Relaxed surfaces of Na2KNbS4 (P-421c)

Miller indices refer to the conventional cell with roughly a = 7.0 Å, c = 7.7 Å. A slab's termination, or an adsorbate's site, needn't be the most stable one. Unless it was free, the lattice is the bulk crystal's, which may come from another functional.

A (101) slab (4 K, 8 Na, 4 Nb and 16 S atoms), relaxed in r2SCAN+rVV10:
32
Lattice="6.9537 0 0 0 10.5684 0 0 0 26.0328" pbc="T T F"
K 0.073 0.049 7.985
S 0.914 3.054 8.369
Na 6.842 5.855 8.597
S 5.211 8.134 8.635
Na 3.369 2.543 9.889
S 2.485 10.312 10.033
S 1.945 6.73 10.223
Nb 3.581 8.324 10.242
Nb 6.905 2.979 10.437
S 5.317 4.608 10.491
S 5.837 0.997 10.796
Na 0.114 8.953 11.046
S 1.562 3.25 12.034
S 4.585 8.171 12.299
Na 3.425 5.413 12.403
K 3.458 0.682 13.018
K 6.935 6.02 13.015
Na 6.902 1.289 13.63
S 1.109 9.099 13.733
S 5.039 3.452 13.999
Na 3.59 8.318 14.986
S 2.36 5.705 15.237
S 1.84 2.094 15.542
Nb 3.428 3.723 15.596
Nb 0.104 8.947 15.791
S 5.422 10.54 15.81
S 5.962 6.959 16
Na 6.846 4.159 16.144
Na 3.365 0.847 17.436
S 1.734 9.136 17.397
S 4.391 3.648 17.664
K 3.549 6.653 18.048

A (001) slab (4 K, 8 Na, 4 Nb and 16 S atoms), relaxed in r2SCAN+rVV10:
32
Lattice="6.9537 0 0 0 6.9537 0 0 0 29.9932" pbc="T T F"
S 5.422 1.164 7.762
S 1.532 5.789 7.762
Na 0 3.477 8.399
Nb 0 0 8.969
K 3.477 3.477 9.107
Na 3.477 0 9.815
S 1.132 1.562 10.233
S 5.822 5.392 10.233
S 4.554 1.902 11.761
S 2.399 5.052 11.761
Na 0 3.477 12.12
K 0 0 12.982
Nb 3.477 3.477 13.016
Na 3.477 0 13.87
S 1.896 2.399 14.261
S 5.058 4.555 14.261
S 5.373 1.078 15.733
S 1.581 5.876 15.733
Na 0 3.477 16.123
Nb 0 0 16.977
K 3.477 3.477 17.011
Na 3.477 0 17.873
S 1.078 1.575 18.232
S 5.876 5.378 18.232
S 4.609 1.915 19.76
S 2.345 5.039 19.76
Na 0 3.477 20.178
K 0 0 20.886
Nb 3.477 3.477 21.024
Na 3.477 0 21.594
S 1.945 2.313 22.231
S 5.009 4.641 22.231

A (112) slab (8 K, 16 Na, 8 Nb and 32 S atoms), relaxed in r2SCAN+rVV10 with the first 24 atoms held:
64
Lattice="9.834 0 0 0 12.6508 0 0 0 28.1898" pbc="T T F"
S 0.366 3.427 11.863
S 9.468 9.753 11.863
Nb 0 1.184 12.073
K 4.917 1.184 12.073
Nb 0 7.51 12.073
K 4.917 7.51 12.073
Na 2.458 5.05 12.942
Na 7.375 11.376 12.942
S 6.793 3.187 13.966
S 3.041 9.513 13.966
S 9.468 0.511 14.223
S 0.366 6.837 14.223
Na 7.375 6.147 14.298
Na 2.458 12.473 14.298
S 3.041 2.618 14.427
S 6.793 8.944 14.427
S 4.551 5.931 14.957
S 5.283 12.256 14.957
K 0 3.688 15.167
Nb 4.917 3.688 15.167
K 0 10.013 15.167
Nb 4.917 10.013 15.167
Na 7.375 1.228 16.035
Na 2.458 7.553 16.035
S 3.068 4.567 7.88
S 6.766 10.892 7.88
Na 6.841 1.109 8.128
Na 2.993 7.435 8.128
S 6.938 3.802 8.323
S 2.896 10.128 8.323
S 4.321 0.783 8.939
S 5.513 7.108 8.939
Nb 5.037 4.907 9.007
K 9.74 5.131 8.953
Nb 4.797 11.232 9.007
K 0.094 11.457 8.953
Na 2.576 2.687 10.007
Na 7.258 9.013 10.007
S 8.021 0.688 10.777
S 1.812 7.013 10.777
Na 7.396 3.625 11.203
S 4.619 4.304 11.192
Na 2.438 9.95 11.203
S 5.215 10.629 11.192
S 1.867 0.134 11.331
S 7.967 6.459 11.331
S 7.848 5.856 17.076
S 1.986 12.181 17.076
Na 2.366 2.415 17.347
Na 7.468 8.741 17.347
S 5.254 3.004 17.363
S 1.815 5.147 17.443
S 4.58 9.329 17.363
S 8.019 11.473 17.443
S 9.389 2.188 17.917
S 0.445 8.513 17.917
K 4.761 6.104 18.15
Nb 9.819 6.295 18.231
K 5.073 12.429 18.15
Nb 0.015 12.621 18.231
Na 7.721 3.883 19.078
Na 2.113 10.209 19.078
S 9.388 5.803 20.352
S 0.446 12.128 20.352

A (101) slab (6 K, 12 Na, 6 Nb and 24 S atoms), relaxed in r2SCAN+rVV10 with the first 24 atoms held:
48
Lattice="6.9537 0 0 0 10.5684 0 0 0 31.2692" pbc="T T F"
S 1.585 3.234 12.023
Na 3.477 5.336 12.443
S 4.544 8.177 12.413
K 3.477 0.709 13.016
K 0 5.993 13.016
Na 0 1.366 13.59
S 1.068 9.093 13.62
S 5.062 3.468 14.01
Na 3.477 8.333 15.061
S 2.409 5.688 15.262
S 1.892 2.063 15.618
Nb 3.477 3.705 15.635
Nb 0 8.99 15.635
S 5.368 0.063 15.652
S 5.886 7.007 16.007
Na 0 4.362 16.208
S 1.585 9.227 17.26
S 4.544 3.602 17.649
Na 3.477 0.761 17.679
K 0 1.418 18.253
K 3.477 6.702 18.253
Na 0 7.359 18.827
S 1.068 4.518 18.856
S 5.062 9.461 19.246
K 0.096 0.031 7.995
S 0.939 3.042 8.354
Na 6.888 5.852 8.612
S 5.251 8.123 8.744
Na 3.389 2.52 9.878
S 2.487 10.283 10.061
S 1.976 6.694 10.269
Nb 3.589 8.306 10.328
Nb 6.926 2.97 10.421
S 5.342 4.6 10.482
S 5.844 0.999 10.778
Na 0.075 8.921 11.014
Na 3.552 3.775 20.255
S 2.368 1.128 20.491
S 1.865 8.095 20.787
Nb 3.449 9.725 20.848
Nb 0.113 4.389 20.941
S 5.453 6.001 21
S 5.963 2.412 21.208
Na 6.866 10.175 21.391
S 1.774 4.572 22.526
Na 3.411 6.843 22.658
S 4.416 9.653 22.915
K 3.573 2.095 23.275
